Relaxed surfaces of SiBe2S2Br4 (Fdd2)

Miller indices refer to the conventional cell with roughly a = 7.2 Å, b = 7.3 Å, c = 31.6 Å. A slab's termination, or an adsorbate's site, needn't be the most stable one. Unless it was free, the lattice is the bulk crystal's, which may come from another functional.

A (001) slab (4 Be, 8 Br, 4 S and 2 Si atoms), relaxed in r2SCAN with the first 7 atoms held:
18
Lattice="5.1102 0 0 0.0342 5.11 0 0 0 27.0985" pbc="T T F"
Si 2.555 0 10.574
Br 3.79 1.224 11.915
Br 1.355 3.886 11.915
Br 1.321 1.318 15.184
Br 3.824 3.792 15.184
Be 2.555 0 16.49
Be 0.017 2.555 16.496
Br 3.879 1.315 6.952
Br 1.265 3.795 6.952
Be 0 0 8.259
Be 2.572 2.555 8.258
S 1.293 1.271 9.409
S 3.851 3.839 9.409
S 3.847 1.269 17.643
S 1.297 3.841 17.643
Si 0 0 18.807
Br 1.232 1.225 20.149
Br 3.912 3.885 20.149
